Relaxed structures from a DFT study of PF3 adsorbed on Mo(110)

They can include metastable forms and reference structures, such as a clean host or a free molecule. Learned potentials proposed many of the starting structures, and made any amorphous part.

A slab (F3Mo64P), relaxed in rev-vdW-DF2 with the first 32 atoms held:
68
Lattice="10.9074 0 0 -3.6358 10.2836 0 0 0 22.5" pbc="T T F"
Mo 0 0 6
Mo 2.727 0 6
Mo 5.454 0 6
Mo 8.181 0 6
Mo -0.909 2.571 6
Mo 1.818 2.571 6
Mo 4.545 2.571 6
Mo 7.272 2.571 6
Mo -1.818 5.142 6
Mo 0.909 5.142 6
Mo 3.636 5.142 6
Mo 6.363 5.142 6
Mo -2.727 7.713 6
Mo 0 7.713 6
Mo 2.727 7.713 6
Mo 5.454 7.713 6
Mo 0.909 1.285 8.226
Mo 3.636 1.285 8.226
Mo 6.363 1.285 8.226
Mo 9.089 1.285 8.226
Mo 0 3.856 8.226
Mo 2.727 3.856 8.226
Mo 5.454 3.856 8.226
Mo 8.181 3.856 8.226
Mo -0.909 6.427 8.226
Mo 1.818 6.427 8.226
Mo 4.545 6.427 8.226
Mo 7.272 6.427 8.226
Mo -1.818 8.998 8.226
Mo 0.909 8.998 8.226
Mo 3.636 8.998 8.226
Mo 6.363 8.998 8.226
Mo 0.011 0.015 10.443
Mo 5.441 7.694 10.436
Mo 1.818 2.571 10.47
Mo 4.544 2.571 10.467
Mo 7.275 2.57 10.462
Mo 9.994 2.573 10.468
Mo 0.909 5.141 10.467
Mo 3.636 5.142 10.471
Mo 6.366 5.139 10.466
Mo 9.087 5.143 10.462
Mo -0.002 7.716 10.462
Mo 2.723 7.715 10.466
Mo 8.176 7.716 10.469
Mo -0.906 10.28 10.469
Mo 1.82 10.282 10.462
Mo 4.549 10.281 10.469
Mo 0.913 1.293 12.588
Mo 3.639 1.288 12.599
Mo 6.361 1.287 12.598
Mo 9.075 1.307 12.609
Mo 0.001 3.861 12.599
Mo 2.727 3.857 12.612
Mo 5.455 3.854 12.597
Mo 8.181 3.861 12.609
Mo -0.907 6.427 12.598
Mo 1.815 6.428 12.598
Mo 4.545 6.428 12.591
Mo 7.285 6.414 12.603
Mo -1.793 8.991 12.609
Mo 0.913 8.999 12.609
Mo 3.619 9.006 12.603
Mo 6.364 9 12.639
P 6.449 9.114 14.987
F 9.552 0.122 15.76
F -3.062 9.039 15.757
F 5.691 8.043 15.884

A slab (F3Mo64P), relaxed in rev-vdW-DF2 with the first 32 atoms held:
68
Lattice="10.9074 0 0 -3.6358 10.2836 0 0 0 22.5" pbc="T T F"
Mo 0 0 6
Mo 2.727 0 6
Mo 5.454 0 6
Mo 8.181 0 6
Mo -0.909 2.571 6
Mo 1.818 2.571 6
Mo 4.545 2.571 6
Mo 7.272 2.571 6
Mo -1.818 5.142 6
Mo 0.909 5.142 6
Mo 3.636 5.142 6
Mo 6.363 5.142 6
Mo -2.727 7.713 6
Mo 0 7.713 6
Mo 2.727 7.713 6
Mo 5.454 7.713 6
Mo 0.909 1.285 8.226
Mo 3.636 1.285 8.226
Mo 6.363 1.285 8.226
Mo 9.089 1.285 8.226
Mo 0 3.856 8.226
Mo 2.727 3.856 8.226
Mo 5.454 3.856 8.226
Mo 8.181 3.856 8.226
Mo -0.909 6.427 8.226
Mo 1.818 6.427 8.226
Mo 4.545 6.427 8.226
Mo 7.272 6.427 8.226
Mo -1.818 8.998 8.226
Mo 0.909 8.998 8.226
Mo 3.636 8.998 8.226
Mo 6.363 8.998 8.226
Mo 0.898 5.127 10.443
Mo 2.739 7.731 10.437
Mo 0 0.001 10.467
Mo 5.45 0.003 10.465
Mo 8.18 -0.001 10.471
Mo -0.909 2.571 10.47
Mo 1.822 2.569 10.469
Mo 4.542 2.572 10.462
Mo 7.272 2.571 10.466
Mo 3.631 5.145 10.469
Mo 6.361 5.144 10.461
Mo 9.086 5.145 10.468
Mo -2.725 7.71 10.462
Mo 0.004 7.709 10.469
Mo 5.458 7.71 10.466
Mo -0.906 10.282 10.462
Mo 0.908 1.282 12.599
Mo 3.636 1.281 12.609
Mo 6.361 1.289 12.598
Mo 9.089 1.285 12.611
Mo 2.741 3.836 12.608
Mo -0.006 3.851 12.588
Mo 5.455 3.856 12.598
Mo 8.177 3.855 12.599
Mo -0.934 6.434 12.608
Mo 1.817 6.429 12.642
Mo 4.562 6.419 12.602
Mo 7.267 6.427 12.61
Mo -1.82 9 12.598
Mo 0.895 9.012 12.604
Mo 3.634 8.998 12.591
Mo 6.366 8.997 12.597
P 1.775 6.322 14.992
F 2.364 5.054 15.763
F 0.388 6.353 15.781
F 2.508 7.423 15.875

A slab (F3Mo64P), relaxed in rev-vdW-DF2 with the first 32 atoms held:
68
Lattice="10.9074 0 0 -3.6358 10.2836 0 0 0 22.5" pbc="T T F"
Mo 0 0 6
Mo 2.727 0 6
Mo 5.454 0 6
Mo 8.181 0 6
Mo -0.909 2.571 6
Mo 1.818 2.571 6
Mo 4.545 2.571 6
Mo 7.272 2.571 6
Mo -1.818 5.142 6
Mo 0.909 5.142 6
Mo 3.636 5.142 6
Mo 6.363 5.142 6
Mo -2.727 7.713 6
Mo 0 7.713 6
Mo 2.727 7.713 6
Mo 5.454 7.713 6
Mo 0.909 1.285 8.226
Mo 3.636 1.285 8.226
Mo 6.363 1.285 8.226
Mo 9.089 1.285 8.226
Mo 0 3.856 8.226
Mo 2.727 3.856 8.226
Mo 5.454 3.856 8.226
Mo 8.181 3.856 8.226
Mo -0.909 6.427 8.226
Mo 1.818 6.427 8.226
Mo 4.545 6.427 8.226
Mo 7.272 6.427 8.226
Mo -1.818 8.998 8.226
Mo 0.909 8.998 8.226
Mo 3.636 8.998 8.226
Mo 6.363 8.998 8.226
Mo 4.534 2.55 10.435
Mo 6.371 5.158 10.449
Mo 2.727 -0.001 10.47
Mo 8.176 0.003 10.462
Mo 1.814 2.575 10.469
Mo 7.267 2.574 10.468
Mo 9.995 2.575 10.463
Mo -1.814 5.139 10.461
Mo 0.908 5.141 10.459
Mo 3.645 5.14 10.476
Mo -2.725 7.712 10.469
Mo 0 7.713 10.464
Mo 2.731 7.712 10.462
Mo 5.449 7.716 10.474
Mo 1.821 10.281 10.46
Mo 7.271 10.281 10.469
Mo 0.909 1.288 12.598
Mo 3.65 1.278 12.589
Mo 6.371 1.276 12.613
Mo 9.096 1.285 12.597
Mo -0.005 3.86 12.61
Mo 2.7 3.86 12.594
Mo 5.478 3.852 12.643
Mo 8.206 3.852 12.613
Mo -0.902 6.43 12.601
Mo 1.81 6.428 12.593
Mo 7.299 6.428 12.58
Mo 4.516 6.461 12.631
Mo -1.819 9.001 12.611
Mo 0.908 8.995 12.599
Mo 3.63 9.017 12.605
Mo 6.364 9.004 12.597
P 5.196 4.453 14.877
F 4.697 5.978 15.21
F 4.142 3.748 15.84
F 6.394 4.486 15.923

A slab (F3Mo64P), relaxed in rev-vdW-DF2 with the first 32 atoms held:
68
Lattice="10.9074 0 0 -3.6358 10.2836 0 0 0 22.5" pbc="T T F"
Mo 0 0 6
Mo 2.727 0 6
Mo 5.454 0 6
Mo 8.181 0 6
Mo -0.909 2.571 6
Mo 1.818 2.571 6
Mo 4.545 2.571 6
Mo 7.272 2.571 6
Mo -1.818 5.142 6
Mo 0.909 5.142 6
Mo 3.636 5.142 6
Mo 6.363 5.142 6
Mo -2.727 7.713 6
Mo 0 7.713 6
Mo 2.727 7.713 6
Mo 5.454 7.713 6
Mo 0.909 1.285 8.226
Mo 3.636 1.285 8.226
Mo 6.363 1.285 8.226
Mo 9.089 1.285 8.226
Mo 0 3.856 8.226
Mo 2.727 3.856 8.226
Mo 5.454 3.856 8.226
Mo 8.181 3.856 8.226
Mo -0.909 6.427 8.226
Mo 1.818 6.427 8.226
Mo 4.545 6.427 8.226
Mo 7.272 6.427 8.226
Mo -1.818 8.998 8.226
Mo 0.909 8.998 8.226
Mo 3.636 8.998 8.226
Mo 6.363 8.998 8.226
Mo 5.465 0.017 10.437
Mo 2.733 -0.001 10.47
Mo -0.909 2.572 10.466
Mo 1.819 2.571 10.459
Mo 4.541 2.571 10.467
Mo 7.274 2.574 10.47
Mo -1.818 5.141 10.47
Mo 0.907 5.142 10.468
Mo 3.633 5.141 10.459
Mo 6.364 5.142 10.466
Mo -2.726 7.711 10.469
Mo -0.011 7.697 10.452
Mo 2.724 7.718 10.47
Mo 5.453 7.714 10.459
Mo -3.636 10.282 10.459
Mo 4.546 10.28 10.467
Mo 0.903 1.289 12.6
Mo 3.625 1.294 12.601
Mo 6.352 1.27 12.596
Mo 9.087 1.285 12.595
Mo 0.005 3.844 12.592
Mo 8.174 3.846 12.609
Mo 2.726 3.86 12.608
Mo 5.454 3.854 12.595
Mo -0.909 6.427 12.635
Mo 1.855 6.408 12.597
Mo 4.55 6.423 12.601
Mo 7.258 6.428 12.592
Mo -1.851 9.027 12.597
Mo 3.648 8.991 12.601
Mo 6.365 8.999 12.607
Mo 0.873 8.945 12.671
P 0.325 8.225 14.815
F -0.588 6.849 15.043
F -0.554 9.088 15.834
F 1.417 7.796 15.898

A slab (F3Mo64P), relaxed in rev-vdW-DF2 with the first 32 atoms held:
68
Lattice="10.9074 0 0 -3.6358 10.2836 0 0 0 22.5" pbc="T T F"
Mo 0 0 6
Mo 2.727 0 6
Mo 5.454 0 6
Mo 8.181 0 6
Mo -0.909 2.571 6
Mo 1.818 2.571 6
Mo 4.545 2.571 6
Mo 7.272 2.571 6
Mo -1.818 5.142 6
Mo 0.909 5.142 6
Mo 3.636 5.142 6
Mo 6.363 5.142 6
Mo -2.727 7.713 6
Mo 0 7.713 6
Mo 2.727 7.713 6
Mo 5.454 7.713 6
Mo 0.909 1.285 8.226
Mo 3.636 1.285 8.226
Mo 6.363 1.285 8.226
Mo 9.089 1.285 8.226
Mo 0 3.856 8.226
Mo 2.727 3.856 8.226
Mo 5.454 3.856 8.226
Mo 8.181 3.856 8.226
Mo -0.909 6.427 8.226
Mo 1.818 6.427 8.226
Mo 4.545 6.427 8.226
Mo 7.272 6.427 8.226
Mo -1.818 8.998 8.226
Mo 0.909 8.998 8.226
Mo 3.636 8.998 8.226
Mo 6.363 8.998 8.226
Mo -0.921 10.267 10.437
Mo -0.002 0.004 10.467
Mo 5.447 0.001 10.47
Mo 8.18 0.002 10.459
Mo -0.908 2.57 10.459
Mo 1.821 2.566 10.47
Mo 4.556 2.587 10.452
Mo 7.27 2.573 10.468
Mo -1.819 5.142 10.466
Mo 0.911 5.142 10.459
Mo 3.638 5.141 10.468
Mo 6.363 5.143 10.469
Mo 0.004 7.712 10.467
Mo 2.725 7.713 10.459
Mo 5.454 7.712 10.466
Mo 8.178 7.71 10.47
Mo 0.897 1.292 12.601
Mo 6.394 1.257 12.597
Mo 9.086 1.285 12.607
Mo -0.005 3.861 12.601
Mo 2.689 3.876 12.597
Mo 5.455 3.857 12.635
Mo 8.194 3.856 12.592
Mo -0.909 6.43 12.595
Mo 1.819 6.424 12.607
Mo 4.54 6.44 12.592
Mo 7.279 6.438 12.608
Mo -1.807 9.013 12.596
Mo 0.92 8.989 12.601
Mo 3.642 8.995 12.6
Mo 6.365 8.999 12.595
Mo 3.673 1.338 12.672
P 4.203 2.079 14.812
F 5.151 3.435 15.035
F 5.04 1.21 15.86
F 3.107 2.56 15.87
